Relaxed structures from a DFT study of an adlayer of atomic F on Co/Si-terminated CoSi2(110)

They can include metastable forms and reference structures, such as a clean host or a free molecule. Learned potentials proposed many of the starting structures, and made any amorphous part.

A slab (Co30F16Si60), relaxed in rev-vdW-DF2 with the first 54 atoms held:
106
Lattice="11.3475 0 0 -3.7825 10.6985 0 0 0 22.5" pbc="T T F"
Co 0 0 6
Si 6.935 0.446 6
Si 9.456 1.337 6
Co 5.043 1.783 6
Si 0.63 2.229 6
Si 3.152 3.12 6
Co -1.261 3.566 6
Si 5.674 4.012 6
Si 8.195 4.904 6
Co 3.783 5.349 6
Si -0.63 5.795 6
Si 1.891 6.687 6
Co -2.522 7.132 6
Si 4.413 7.578 6
Si 6.935 8.47 6
Co 2.522 8.915 6
Si -1.891 9.361 6
Si 0.63 10.253 6
Si 1.261 0.446 7.891
Co 8.195 0.892 7.891
Si 3.783 1.337 7.891
Si 6.304 2.229 7.891
Co 1.891 2.675 7.891
Si 8.826 3.12 7.891
Si 0 4.012 7.891
Co 6.935 4.458 7.891
Si 2.522 4.904 7.891
Si 5.043 5.795 7.891
Co 0.63 6.241 7.891
Si 7.565 6.687 7.891
Si -1.261 7.578 7.891
Co 5.674 8.024 7.891
Si 1.261 8.47 7.891
Si 3.782 9.361 7.891
Co -0.63 9.807 7.891
Si 6.304 10.253 7.891
Co 0 0 9.783
Si 6.935 0.446 9.783
Si 9.456 1.337 9.783
Co 5.043 1.783 9.783
Si 0.63 2.229 9.783
Si 3.152 3.12 9.783
Co -1.261 3.566 9.783
Si 5.674 4.012 9.783
Si 8.195 4.904 9.783
Co 3.783 5.349 9.783
Si -0.63 5.795 9.783
Si 1.891 6.687 9.783
Co -2.522 7.132 9.783
Si 4.413 7.578 9.783
Si 6.935 8.47 9.783
Co 2.522 8.915 9.783
Si -1.891 9.361 9.783
Si 0.63 10.253 9.783
Si 1.313 0.474 11.51
Si 7.486 6.666 11.515
Si 3.754 1.329 11.595
Si 6.39 2.245 11.564
Si 8.844 3.122 11.646
Si 2.5 4.91 11.634
Si 1.234 8.473 11.623
Si 3.791 9.377 11.632
Si -0.003 3.995 11.661
Si 5.019 5.801 11.652
Si -1.301 7.553 11.662
Si 6.373 10.227 11.675
Co 8.26 0.879 11.769
Co 1.879 2.673 11.834
Co 6.95 4.47 11.846
Co 0.612 6.243 11.821
Co -0.667 9.79 11.814
Co 5.663 8.028 11.868
Co 5.069 1.865 13.256
Co 8.608 7 13.332
Si 6.828 0.465 13.422
Co 3.726 5.417 13.437
Co 2.486 8.959 13.423
Co -3.481 10.688 13.358
Si 9.716 1.229 13.46
Si 3.267 3.197 13.5
Co 10.085 3.497 13.45
Si 5.521 4.049 13.508
Si -0.849 5.743 13.456
Si 7.04 8.631 13.546
Si 0.717 10.389 13.451
Si 1.761 6.75 13.639
Si -1.893 9.066 13.561
Si 0.684 2.278 13.678
Si 8.164 4.725 13.701
Si 4.426 7.684 13.67
F 1.248 1.114 14.787
F 8.42 3.533 14.845
F 2.134 5.615 14.817
F 1.254 7.877 14.785
F 4.089 8.88 14.817
F 0.356 3.38 14.89
F 7.73 5.889 14.851
F 4.852 6.581 14.852
F 9.473 0.806 15.01
F 6.962 0.927 14.976
F -0.53 5.988 15.038
F 0.315 10.664 15.002
F 2.983 3.015 15.093
F 5.855 4.081 15.102
F 6.649 8.634 15.125
F -1.432 8.829 15.093

A slab (Co30F16Si60), relaxed in rev-vdW-DF2 with the first 54 atoms held:
106
Lattice="11.3475 0 0 -3.7825 10.6985 0 0 0 22.5" pbc="T T F"
Co 0 0 6
Si 6.935 0.446 6
Si 9.456 1.337 6
Co 5.043 1.783 6
Si 0.63 2.229 6
Si 3.152 3.12 6
Co -1.261 3.566 6
Si 5.674 4.012 6
Si 8.195 4.904 6
Co 3.783 5.349 6
Si -0.63 5.795 6
Si 1.891 6.687 6
Co -2.522 7.132 6
Si 4.413 7.578 6
Si 6.935 8.47 6
Co 2.522 8.915 6
Si -1.891 9.361 6
Si 0.63 10.253 6
Si 1.261 0.446 7.891
Co 8.195 0.892 7.891
Si 3.783 1.337 7.891
Si 6.304 2.229 7.891
Co 1.891 2.675 7.891
Si 8.826 3.12 7.891
Si 0 4.012 7.891
Co 6.935 4.458 7.891
Si 2.522 4.904 7.891
Si 5.043 5.795 7.891
Co 0.63 6.241 7.891
Si 7.565 6.687 7.891
Si -1.261 7.578 7.891
Co 5.674 8.024 7.891
Si 1.261 8.47 7.891
Si 3.782 9.361 7.891
Co -0.63 9.807 7.891
Si 6.304 10.253 7.891
Co 0 0 9.783
Si 6.935 0.446 9.783
Si 9.456 1.337 9.783
Co 5.043 1.783 9.783
Si 0.63 2.229 9.783
Si 3.152 3.12 9.783
Co -1.261 3.566 9.783
Si 5.674 4.012 9.783
Si 8.195 4.904 9.783
Co 3.783 5.349 9.783
Si -0.63 5.795 9.783
Si 1.891 6.687 9.783
Co -2.522 7.132 9.783
Si 4.413 7.578 9.783
Si 6.935 8.47 9.783
Co 2.522 8.915 9.783
Si -1.891 9.361 9.783
Si 0.63 10.253 9.783
Si 8.515 3.106 11.377
Si 0.95 8.456 11.377
Si 2.513 4.888 11.537
Si 6.296 10.238 11.537
Si 6.288 2.182 11.611
Si 0.154 4.07 11.566
Si -1.277 7.531 11.611
Si 3.936 9.419 11.566
Si 1.176 0.501 11.694
Si 3.831 1.298 11.705
Si 4.959 5.85 11.694
Si 7.613 6.647 11.705
Co 2 2.675 11.822
Co 6.815 4.496 11.782
Co 5.783 8.025 11.822
Co -0.75 9.845 11.782
Co 8.291 0.919 12.038
Co 0.726 6.268 12.038
Co 9.953 3.078 12.918
Co 2.388 8.426 12.918
Co 10.967 0.188 13.374
Co 5.278 1.691 13.435
Si 8.362 4.73 13.449
Co 3.401 5.537 13.374
Co -2.287 7.041 13.435
Si 0.797 10.079 13.449
Si 0.557 2.197 13.483
Si 5.351 4.137 13.48
Si 4.34 7.546 13.483
Si -2.214 9.486 13.48
Si -0.679 5.218 13.55
Si 3.103 10.567 13.55
Si 3.209 3.022 13.692
Si 6.992 8.37 13.693
Si 8.786 1.831 14.267
Si 1.221 7.18 14.267
F 2.517 4.186 14.706
F 6.301 9.534 14.706
F 3.493 1.937 14.904
F 7.305 2.281 14.855
F 7.275 7.285 14.904
F -0.261 7.63 14.854
F 5.584 4.544 15.031
F 8.083 4.744 15.044
F -1.981 9.893 15.031
F 0.518 10.092 15.044
F 0.916 2.102 15.059
F -0.247 4.989 15.1
F 4.698 7.452 15.059
F 3.535 10.338 15.1
F 9.442 1.263 15.61
F 1.877 6.613 15.61

A slab (Co30F17Si60), relaxed in rev-vdW-DF2 with the first 54 atoms held:
107
Lattice="11.3475 0 0 -3.7825 10.6985 0 0 0 22.5" pbc="T T F"
Co 0 0 6
Si 6.935 0.446 6
Si 9.456 1.337 6
Co 5.043 1.783 6
Si 0.63 2.229 6
Si 3.152 3.12 6
Co -1.261 3.566 6
Si 5.674 4.012 6
Si 8.195 4.904 6
Co 3.783 5.349 6
Si -0.63 5.795 6
Si 1.891 6.687 6
Co -2.522 7.132 6
Si 4.413 7.578 6
Si 6.935 8.47 6
Co 2.522 8.915 6
Si -1.891 9.361 6
Si 0.63 10.253 6
Si 1.261 0.446 7.891
Co 8.195 0.892 7.891
Si 3.783 1.337 7.891
Si 6.304 2.229 7.891
Co 1.891 2.675 7.891
Si 8.826 3.12 7.891
Si 0 4.012 7.891
Co 6.935 4.458 7.891
Si 2.522 4.904 7.891
Si 5.043 5.795 7.891
Co 0.63 6.241 7.891
Si 7.565 6.687 7.891
Si -1.261 7.578 7.891
Co 5.674 8.024 7.891
Si 1.261 8.47 7.891
Si 3.782 9.361 7.891
Co -0.63 9.807 7.891
Si 6.304 10.253 7.891
Co 0 0 9.783
Si 6.935 0.446 9.783
Si 9.456 1.337 9.783
Co 5.043 1.783 9.783
Si 0.63 2.229 9.783
Si 3.152 3.12 9.783
Co -1.261 3.566 9.783
Si 5.674 4.012 9.783
Si 8.195 4.904 9.783
Co 3.783 5.349 9.783
Si -0.63 5.795 9.783
Si 1.891 6.687 9.783
Co -2.522 7.132 9.783
Si 4.413 7.578 9.783
Si 6.935 8.47 9.783
Co 2.522 8.915 9.783
Si -1.891 9.361 9.783
Si 0.63 10.253 9.783
Si 1.333 0.478 11.523
Si 3.749 1.31 11.485
Si 8.759 3.065 11.525
Si 3.825 9.399 11.472
Si 5.086 5.771 11.585
Si 7.545 6.651 11.64
Si 6.228 2.223 11.678
Si 0.015 4.003 11.677
Si 2.557 4.931 11.693
Si -1.231 7.598 11.66
Si 1.331 8.551 11.675
Si 6.305 10.254 11.659
Co 6.943 4.428 11.799
Co 8.141 0.857 11.883
Co 1.962 2.691 11.919
Co 0.71 6.291 11.869
Co -0.59 9.825 12.011
Co 5.44 7.967 12.122
Co 0.23 0.009 13.314
Co 4.708 1.778 13.317
Co 9.907 3.413 13.34
Si 7.21 8.596 13.268
Si 5.447 3.962 13.449
Co 3.901 5.589 13.39
Co -2.508 7.103 13.41
Co 2.879 9.046 13.368
Si 9.623 1.155 13.527
Si 0.448 2.264 13.536
Si -0.762 5.608 13.456
Si 6.705 0.716 13.615
Si 8.109 4.915 13.635
Si 0.895 10.165 13.691
Si 2.976 3.475 13.818
Si 1.611 7.171 13.751
Si -1.769 9.345 13.85
Si 5.009 7.861 14.344
F 8.446 3.687 14.758
F 7.627 5.969 14.84
F 2.6 6.426 14.842
F 3.478 2.248 14.895
F 2.026 4.158 14.932
F 0.582 7.697 14.88
F -2.097 10.618 14.886
F 9.463 0.562 15.033
F 5.885 3.932 15.021
F -0.373 5.345 15.021
F 7.004 1.176 15.133
F -1.741 8.233 15.081
F 6.438 8.521 15.081
F 0.574 2.253 15.157
F 5.038 6.511 15.234
F 3.981 8.825 15.202
F 0.527 10.168 15.276

A slab (Co30F17Si60), relaxed in rev-vdW-DF2 with the first 54 atoms held:
107
Lattice="11.3475 0 0 -3.7825 10.6985 0 0 0 22.5" pbc="T T F"
Co 0 0 6
Si 6.935 0.446 6
Si 9.456 1.337 6
Co 5.043 1.783 6
Si 0.63 2.229 6
Si 3.152 3.12 6
Co -1.261 3.566 6
Si 5.674 4.012 6
Si 8.195 4.904 6
Co 3.783 5.349 6
Si -0.63 5.795 6
Si 1.891 6.687 6
Co -2.522 7.132 6
Si 4.413 7.578 6
Si 6.935 8.47 6
Co 2.522 8.915 6
Si -1.891 9.361 6
Si 0.63 10.253 6
Si 1.261 0.446 7.891
Co 8.195 0.892 7.891
Si 3.783 1.337 7.891
Si 6.304 2.229 7.891
Co 1.891 2.675 7.891
Si 8.826 3.12 7.891
Si 0 4.012 7.891
Co 6.935 4.458 7.891
Si 2.522 4.904 7.891
Si 5.043 5.795 7.891
Co 0.63 6.241 7.891
Si 7.565 6.687 7.891
Si -1.261 7.578 7.891
Co 5.674 8.024 7.891
Si 1.261 8.47 7.891
Si 3.782 9.361 7.891
Co -0.63 9.807 7.891
Si 6.304 10.253 7.891
Co 0 0 9.783
Si 6.935 0.446 9.783
Si 9.456 1.337 9.783
Co 5.043 1.783 9.783
Si 0.63 2.229 9.783
Si 3.152 3.12 9.783
Co -1.261 3.566 9.783
Si 5.674 4.012 9.783
Si 8.195 4.904 9.783
Co 3.783 5.349 9.783
Si -0.63 5.795 9.783
Si 1.891 6.687 9.783
Co -2.522 7.132 9.783
Si 4.413 7.578 9.783
Si 6.935 8.47 9.783
Co 2.522 8.915 9.783
Si -1.891 9.361 9.783
Si 0.63 10.253 9.783
Si 5.086 5.803 11.534
Si 3.848 9.353 11.507
Si 1.329 0.507 11.588
Si 3.765 1.355 11.56
Si 8.809 3.106 11.623
Si 0.029 4.035 11.622
Si -1.272 7.614 11.644
Si 6.265 10.141 11.632
Si 6.283 2.207 11.688
Si 2.57 4.966 11.69
Si 7.498 6.734 11.667
Si 1.343 8.476 11.682
Co 8.194 0.85 11.805
Co 1.968 2.755 11.835
Co 6.916 4.454 11.794
Co 0.603 6.272 11.827
Co -0.541 9.819 11.801
Co 5.397 7.892 12.424
Co 0.008 0.075 13.257
Co 4.875 1.681 13.394
Co -1.259 3.608 13.392
Co 3.948 5.766 13.354
Co 2.96 8.79 13.361
Si -1.962 9.416 13.442
Si 6.788 0.473 13.523
Si 9.572 1.416 13.473
Si 0.541 2.235 13.471
Si 5.455 3.952 13.475
Si 1.942 6.783 13.504
Co 8.747 7.225 13.456
Si 0.919 10.042 13.549
Si 8.152 4.902 13.573
Si -0.673 5.894 13.615
Si 7.061 8.643 13.612
Si 3.098 3.357 13.709
F 3.414 2.003 14.738
F 8.46 3.715 14.731
F -0.223 4.774 14.79
F 7.654 5.962 14.773
F -1 7.057 14.806
Si 4.874 7.534 14.764
F 2.419 4.199 14.92
F 6.828 9.659 14.943
F 5.894 3.959 15.046
F -1.759 9.882 14.982
F 6.902 0.88 15.088
F 9.311 1.255 15.056
F 0.837 2.17 15.066
F 1.526 6.798 15.067
F 0.701 9.56 15.075
F 3.86 8.721 15.302
F 4.135 6.185 15.392
F 6.02 7.564 15.883

A slab (Co30F17Si60), relaxed in rev-vdW-DF2 with the first 54 atoms held:
107
Lattice="11.3475 0 0 -3.7825 10.6985 0 0 0 22.5" pbc="T T F"
Co 0 0 6
Si 6.935 0.446 6
Si 9.456 1.337 6
Co 5.043 1.783 6
Si 0.63 2.229 6
Si 3.152 3.12 6
Co -1.261 3.566 6
Si 5.674 4.012 6
Si 8.195 4.904 6
Co 3.783 5.349 6
Si -0.63 5.795 6
Si 1.891 6.687 6
Co -2.522 7.132 6
Si 4.413 7.578 6
Si 6.935 8.47 6
Co 2.522 8.915 6
Si -1.891 9.361 6
Si 0.63 10.253 6
Si 1.261 0.446 7.891
Co 8.195 0.892 7.891
Si 3.783 1.337 7.891
Si 6.304 2.229 7.891
Co 1.891 2.675 7.891
Si 8.826 3.12 7.891
Si 0 4.012 7.891
Co 6.935 4.458 7.891
Si 2.522 4.904 7.891
Si 5.043 5.795 7.891
Co 0.63 6.241 7.891
Si 7.565 6.687 7.891
Si -1.261 7.578 7.891
Co 5.674 8.024 7.891
Si 1.261 8.47 7.891
Si 3.782 9.361 7.891
Co -0.63 9.807 7.891
Si 6.304 10.253 7.891
Co 0 0 9.783
Si 6.935 0.446 9.783
Si 9.456 1.337 9.783
Co 5.043 1.783 9.783
Si 0.63 2.229 9.783
Si 3.152 3.12 9.783
Co -1.261 3.566 9.783
Si 5.674 4.012 9.783
Si 8.195 4.904 9.783
Co 3.783 5.349 9.783
Si -0.63 5.795 9.783
Si 1.891 6.687 9.783
Co -2.522 7.132 9.783
Si 4.413 7.578 9.783
Si 6.935 8.47 9.783
Co 2.522 8.915 9.783
Si -1.891 9.361 9.783
Si 0.63 10.253 9.783
Si 0.15 4.074 11.416
Si 6.405 2.341 11.528
Si 5.094 5.781 11.542
Si 7.505 6.595 11.55
Si 1.29 0.422 11.635
Si 1.225 8.436 11.557
Si 6.298 10.233 11.642
Si 3.845 1.357 11.694
Si 2.626 4.915 11.707
Si -1.285 7.52 11.696
Si 3.762 9.383 11.674
Co 8.208 0.948 11.773
Si 8.838 3.223 11.752
Co 5.659 8 11.816
Co -0.598 9.798 11.823
Co 1.873 2.654 11.877
Co 0.697 6.226 11.902
Co 6.783 4.457 12.54
Co -0.83 3.658 13.243
Si 9.683 1.49 13.399
Co 5.32 2.138 13.359
Co 4.194 5.139 13.377
Co 8.58 6.883 13.382
Co 2.344 8.878 13.363
Co -3.739 10.645 13.41
Si 6.86 0.335 13.494
Si 3.289 3.094 13.51
Si 4.214 7.486 13.482
Si -2.026 9.104 13.45
Si 0.723 10.562 13.545
Si -0.752 5.936 13.588
Si 6.831 8.523 13.645
Si 2.026 6.426 13.746
Si 0.801 2.069 13.768
Si 8.577 4.624 13.828
Si 5.995 4.395 14.83
F 7.167 7.383 14.83
F 1.532 7.715 14.788
F 6.278 9.632 14.776
F 1.273 0.903 14.867
F 0.363 3.179 14.937
F 1.9 5.332 14.937
F 7.265 0.075 15.04
F 9.263 1.521 14.958
F -1.565 8.932 14.995
F 4.025 0.043 15.074
F 2.981 2.775 15.074
F 4.533 7.745 15.062
F -0.544 6.282 15.154
F 5.974 2.817 15.316
F 8.823 4.037 15.322
F 4.505 4.894 15.403
F 6.786 5.15 15.989

A slab (Co30F18Si60), relaxed in rev-vdW-DF2 with the first 54 atoms held:
108
Lattice="11.3475 0 0 -3.7825 10.6985 0 0 0 22.5" pbc="T T F"
Co 0 0 6
Si 6.935 0.446 6
Si 9.456 1.337 6
Co 5.043 1.783 6
Si 0.63 2.229 6
Si 3.152 3.12 6
Co -1.261 3.566 6
Si 5.674 4.012 6
Si 8.195 4.904 6
Co 3.783 5.349 6
Si -0.63 5.795 6
Si 1.891 6.687 6
Co -2.522 7.132 6
Si 4.413 7.578 6
Si 6.935 8.47 6
Co 2.522 8.915 6
Si -1.891 9.361 6
Si 0.63 10.253 6
Si 1.261 0.446 7.891
Co 8.195 0.892 7.891
Si 3.783 1.337 7.891
Si 6.304 2.229 7.891
Co 1.891 2.675 7.891
Si 8.826 3.12 7.891
Si 0 4.012 7.891
Co 6.935 4.458 7.891
Si 2.522 4.904 7.891
Si 5.043 5.795 7.891
Co 0.63 6.241 7.891
Si 7.565 6.687 7.891
Si -1.261 7.578 7.891
Co 5.674 8.024 7.891
Si 1.261 8.47 7.891
Si 3.782 9.361 7.891
Co -0.63 9.807 7.891
Si 6.304 10.253 7.891
Co 0 0 9.783
Si 6.935 0.446 9.783
Si 9.456 1.337 9.783
Co 5.043 1.783 9.783
Si 0.63 2.229 9.783
Si 3.152 3.12 9.783
Co -1.261 3.566 9.783
Si 5.674 4.012 9.783
Si 8.195 4.904 9.783
Co 3.783 5.349 9.783
Si -0.63 5.795 9.783
Si 1.891 6.687 9.783
Co -2.522 7.132 9.783
Si 4.413 7.578 9.783
Si 6.935 8.47 9.783
Co 2.522 8.915 9.783
Si -1.891 9.361 9.783
Si 0.63 10.253 9.783
Si 7.506 6.66 11.532
Si 1.294 0.462 11.574
Si 3.797 1.287 11.636
Si 6.369 2.22 11.571
Si 8.839 3.123 11.644
Si 0.036 4.002 11.616
Si 5.142 5.759 11.608
Si 1.247 8.474 11.615
Si 3.793 9.355 11.646
Si 2.53 4.819 11.656
Si -1.264 7.533 11.659
Co 5.618 7.995 11.701
Si 6.333 10.203 11.658
Co 8.229 0.876 11.787
Co 1.918 2.667 11.812
Co -0.646 9.768 11.76
Co 6.916 4.442 11.938
Co 0.739 6.256 11.881
Co 3.36 6.752 12.534
Co 5.134 1.832 13.346
Si 9.675 1.288 13.44
Si 3.3 3.106 13.431
Co -1.191 3.536 13.39
Si -0.836 5.763 13.439
Co 8.613 7.021 13.359
Co 2.491 8.9 13.379
Si 0.747 10.325 13.422
Co -3.595 10.645 13.388
Si 6.857 0.354 13.487
Si 6.93 8.515 13.463
Si -1.934 9.101 13.461
Si 0.694 2.171 13.605
Si 5.583 4.037 13.646
Si 8.244 4.707 13.702
Si 1.658 6.477 13.919
Si 4.24 7.197 14.589
F 1.328 1.039 14.704
F 6.127 2.945 14.82
F 0.303 3.225 14.844
F 5.025 5.043 14.803
F 4.073 0.015 14.938
F 8.58 3.558 14.867
F 7.833 5.826 14.894
F 5.846 7.251 14.895
F 1.282 7.762 14.885
F 3.986 8.818 14.878
F 6.729 9.437 14.85
F 9.459 1.113 15.033
F 2.989 3.082 15.016
F 1.763 5.272 14.951
F -0.686 6.092 15.046
F -1.473 8.89 15.003
F 7.076 0.558 15.071
F 3.644 6.686 15.978

A slab (Co30F18Si60), relaxed in rev-vdW-DF2 with the first 54 atoms held:
108
Lattice="11.3475 0 0 -3.7825 10.6985 0 0 0 22.5" pbc="T T F"
Co 0 0 6
Si 6.935 0.446 6
Si 9.456 1.337 6
Co 5.043 1.783 6
Si 0.63 2.229 6
Si 3.152 3.12 6
Co -1.261 3.566 6
Si 5.674 4.012 6
Si 8.195 4.904 6
Co 3.783 5.349 6
Si -0.63 5.795 6
Si 1.891 6.687 6
Co -2.522 7.132 6
Si 4.413 7.578 6
Si 6.935 8.47 6
Co 2.522 8.915 6
Si -1.891 9.361 6
Si 0.63 10.253 6
Si 1.261 0.446 7.891
Co 8.195 0.892 7.891
Si 3.783 1.337 7.891
Si 6.304 2.229 7.891
Co 1.891 2.675 7.891
Si 8.826 3.12 7.891
Si 0 4.012 7.891
Co 6.935 4.458 7.891
Si 2.522 4.904 7.891
Si 5.043 5.795 7.891
Co 0.63 6.241 7.891
Si 7.565 6.687 7.891
Si -1.261 7.578 7.891
Co 5.674 8.024 7.891
Si 1.261 8.47 7.891
Si 3.782 9.361 7.891
Co -0.63 9.807 7.891
Si 6.304 10.253 7.891
Co 0 0 9.783
Si 6.935 0.446 9.783
Si 9.456 1.337 9.783
Co 5.043 1.783 9.783
Si 0.63 2.229 9.783
Si 3.152 3.12 9.783
Co -1.261 3.566 9.783
Si 5.674 4.012 9.783
Si 8.195 4.904 9.783
Co 3.783 5.349 9.783
Si -0.63 5.795 9.783
Si 1.891 6.687 9.783
Co -2.522 7.132 9.783
Si 4.413 7.578 9.783
Si 6.935 8.47 9.783
Co 2.522 8.915 9.783
Si -1.891 9.361 9.783
Si 0.63 10.253 9.783
Si 0.132 4.075 11.408
Si 5.104 5.777 11.548
Si 7.512 6.576 11.547
Si 6.373 2.346 11.57
Si 6.281 10.245 11.62
Si 1.258 0.409 11.655
Co 8.186 0.942 11.738
Si 3.808 1.37 11.66
Si 2.624 4.856 11.652
Si -1.258 7.54 11.687
Si 1.265 8.457 11.652
Si 3.765 9.351 11.68
Si 8.81 3.235 11.754
Co 5.7 8.007 11.763
Co -0.605 9.818 11.821
Co 1.799 2.634 11.944
Co 0.718 6.203 11.908
Co 6.768 4.461 12.555
Co -0.838 3.689 13.238
Si 6.825 0.335 13.425
Si 9.616 1.516 13.382
Co 5.242 2.035 13.391
Co 4.123 5.128 13.371
Co 8.582 6.916 13.365
Si 4.308 7.435 13.4
Si -2.07 9.143 13.423
Co 7.537 10.665 13.411
Co 2.479 8.786 13.477
Si 3.215 3.067 13.574
Si -0.749 5.99 13.578
Si 6.813 8.537 13.636
Si 0.435 10.623 13.677
Si 8.578 4.659 13.842
Si 2.047 6.051 13.78
Si 0.71 2.076 13.872
F 1.018 9.434 14.694
F 6.204 9.643 14.746
Si 5.973 4.396 14.807
F 7.206 7.431 14.836
F 3.408 0.594 14.904
F 9.093 1.587 14.91
F 1.592 5.026 14.934
F 2.062 7.332 14.851
F 1 0.89 15.002
F 0.132 3.121 15.032
F 4.626 7.681 14.985
F -1.648 9.022 14.987
F 3.446 10.658 14.959
F 2.812 2.908 15.142
F -0.505 6.521 15.088
F 5.952 2.819 15.304
F 8.822 4.149 15.363
F 4.466 4.878 15.374
F 6.725 5.174 15.977

A slab (Co30F18Si60), relaxed in rev-vdW-DF2 with the first 54 atoms held:
108
Lattice="11.3475 0 0 -3.7825 10.6985 0 0 0 22.5" pbc="T T F"
Co 0 0 6
Si 6.935 0.446 6
Si 9.456 1.337 6
Co 5.043 1.783 6
Si 0.63 2.229 6
Si 3.152 3.12 6
Co -1.261 3.566 6
Si 5.674 4.012 6
Si 8.195 4.904 6
Co 3.783 5.349 6
Si -0.63 5.795 6
Si 1.891 6.687 6
Co -2.522 7.132 6
Si 4.413 7.578 6
Si 6.935 8.47 6
Co 2.522 8.915 6
Si -1.891 9.361 6
Si 0.63 10.253 6
Si 1.261 0.446 7.891
Co 8.195 0.892 7.891
Si 3.783 1.337 7.891
Si 6.304 2.229 7.891
Co 1.891 2.675 7.891
Si 8.826 3.12 7.891
Si 0 4.012 7.891
Co 6.935 4.458 7.891
Si 2.522 4.904 7.891
Si 5.043 5.795 7.891
Co 0.63 6.241 7.891
Si 7.565 6.687 7.891
Si -1.261 7.578 7.891
Co 5.674 8.024 7.891
Si 1.261 8.47 7.891
Si 3.782 9.361 7.891
Co -0.63 9.807 7.891
Si 6.304 10.253 7.891
Co 0 0 9.783
Si 6.935 0.446 9.783
Si 9.456 1.337 9.783
Co 5.043 1.783 9.783
Si 0.63 2.229 9.783
Si 3.152 3.12 9.783
Co -1.261 3.566 9.783
Si 5.674 4.012 9.783
Si 8.195 4.904 9.783
Co 3.783 5.349 9.783
Si -0.63 5.795 9.783
Si 1.891 6.687 9.783
Co -2.522 7.132 9.783
Si 4.413 7.578 9.783
Si 6.935 8.47 9.783
Co 2.522 8.915 9.783
Si -1.891 9.361 9.783
Si 0.63 10.253 9.783
Si 6.412 2.33 11.531
Si 7.514 6.597 11.532
Si 1.196 8.417 11.509
Si 0.068 4.009 11.561
Si 5.019 5.912 11.558
Si 6.224 10.112 11.602
Si 1.251 0.381 11.662
Si 3.835 1.423 11.686
Si 8.819 3.164 11.704
Si 2.54 4.94 11.693
Si -1.303 7.57 11.678
Si 3.758 9.341 11.742
Co 8.213 0.892 11.751
Co 1.871 2.627 11.809
Co 0.616 6.237 11.841
Co -0.541 9.857 11.869
Co 6.609 4.507 12.468
Co 5.888 7.941 12.519
Co 5.249 2.266 13.324
Co -1.075 3.587 13.347
Co 2.16 9.028 13.326
Co 7.51 10.234 13.334
Si 9.721 1.303 13.415
Co 4.065 5.402 13.402
Co 8.453 7.149 13.374
Si 6.785 0.46 13.46
Si 3.216 3.243 13.453
Si -0.881 5.937 13.534
Si -1.826 9.177 13.526
Si 4.442 0.06 13.621
Si 0.717 1.952 13.647
Si 8.407 4.772 13.648
Si 1.877 6.478 13.721
Si 4.025 7.736 13.686
F 0.364 3.208 14.734
F 1.251 7.772 14.656
F 1.302 0.957 14.818
Si 5.893 4.387 14.756
Si 6.643 8.071 14.797
F 7.144 0.462 15.032
F 9.416 1.29 15.004
F 2.919 2.963 15.017
F 8.756 3.912 15.028
F 1.786 5.426 14.952
F -1.28 9.058 15.033
F 4.021 0.337 15.149
F -0.671 6.174 15.121
F 3.767 8.472 15.134
F 5.783 2.85 15.324
F 6.793 9.626 15.294
F 4.493 5.032 15.391
F 8.081 7.45 15.384
F 6.839 5.086 15.842
F 5.755 7.42 15.95

A slab (Co30F20Si60), relaxed in rev-vdW-DF2 with the first 54 atoms held:
110
Lattice="11.3475 0 0 -3.7825 10.6985 0 0 0 22.5" pbc="T T F"
Co 0 0 6
Si 6.935 0.446 6
Si 9.456 1.337 6
Co 5.043 1.783 6
Si 0.63 2.229 6
Si 3.152 3.12 6
Co -1.261 3.566 6
Si 5.674 4.012 6
Si 8.195 4.904 6
Co 3.783 5.349 6
Si -0.63 5.795 6
Si 1.891 6.687 6
Co -2.522 7.132 6
Si 4.413 7.578 6
Si 6.935 8.47 6
Co 2.522 8.915 6
Si -1.891 9.361 6
Si 0.63 10.253 6
Si 1.261 0.446 7.891
Co 8.195 0.892 7.891
Si 3.783 1.337 7.891
Si 6.304 2.229 7.891
Co 1.891 2.675 7.891
Si 8.826 3.12 7.891
Si 0 4.012 7.891
Co 6.935 4.458 7.891
Si 2.522 4.904 7.891
Si 5.043 5.795 7.891
Co 0.63 6.241 7.891
Si 7.565 6.687 7.891
Si -1.261 7.578 7.891
Co 5.674 8.024 7.891
Si 1.261 8.47 7.891
Si 3.782 9.361 7.891
Co -0.63 9.807 7.891
Si 6.304 10.253 7.891
Co 0 0 9.783
Si 6.935 0.446 9.783
Si 9.456 1.337 9.783
Co 5.043 1.783 9.783
Si 0.63 2.229 9.783
Si 3.152 3.12 9.783
Co -1.261 3.566 9.783
Si 5.674 4.012 9.783
Si 8.195 4.904 9.783
Co 3.783 5.349 9.783
Si -0.63 5.795 9.783
Si 1.891 6.687 9.783
Co -2.522 7.132 9.783
Si 4.413 7.578 9.783
Si 6.935 8.47 9.783
Co 2.522 8.915 9.783
Si -1.891 9.361 9.783
Si 0.63 10.253 9.783
Si 6.386 2.265 11.526
Si 5.071 5.829 11.536
Si 3.784 1.364 11.645
Si 0.031 4.03 11.608
Si 2.554 4.853 11.642
Si 7.484 6.617 11.608
Si -1.194 7.62 11.62
Si 1.225 0.303 11.732
Co 8.267 0.934 11.705
Si 8.706 3.249 11.694
Co 5.695 8.053 11.684
Si 1.288 8.489 11.687
Si 3.781 9.364 11.673
Co -0.614 9.825 11.734
Si 6.374 10.199 11.703
Co 1.804 2.563 11.83
Co 0.715 6.228 11.849
Co 6.58 4.374 12.441
Co 5.182 2.135 13.308
Co 8.688 7.248 13.281
Co 7.919 9.363 13.337
Si 6.889 0.551 13.393
Si 9.695 1.29 13.356
Co -1.246 3.601 13.354
Co 4.056 5.216 13.36
Si 3.154 3.098 13.485
Si -0.809 5.935 13.475
Si 4.641 7.434 13.527
Co 2.468 9.11 13.489
Si 0.705 10.612 13.524
Si 0.583 2.188 13.649
Si 8.309 5.033 13.618
Si 2.011 6.179 13.746
F 2.974 0.281 14.639
F 1.774 7.575 14.616
F 0.267 3.447 14.72
F 4.081 8.533 14.667
Si 5.884 4.282 14.752
F 9.602 0.729 14.859
F 0.793 1.156 14.894
F 8.771 4.015 14.911
F 5.935 7.12 14.861
Si -1.915 9.707 14.915
F 7.234 0.725 14.959
F 1.853 5.242 15.046
F -0.81 8.54 15.021
F 1.258 10.027 15.013
F 2.833 2.815 15.051
F -0.528 6.021 15.064
Si 7.147 8.339 15.201
F 5.694 2.741 15.291
F 4.475 4.925 15.381
F 6.798 4.903 15.913
F 8.043 7.404 16.147
F 6.279 9.21 16.203
F -2.26 9.99 16.446
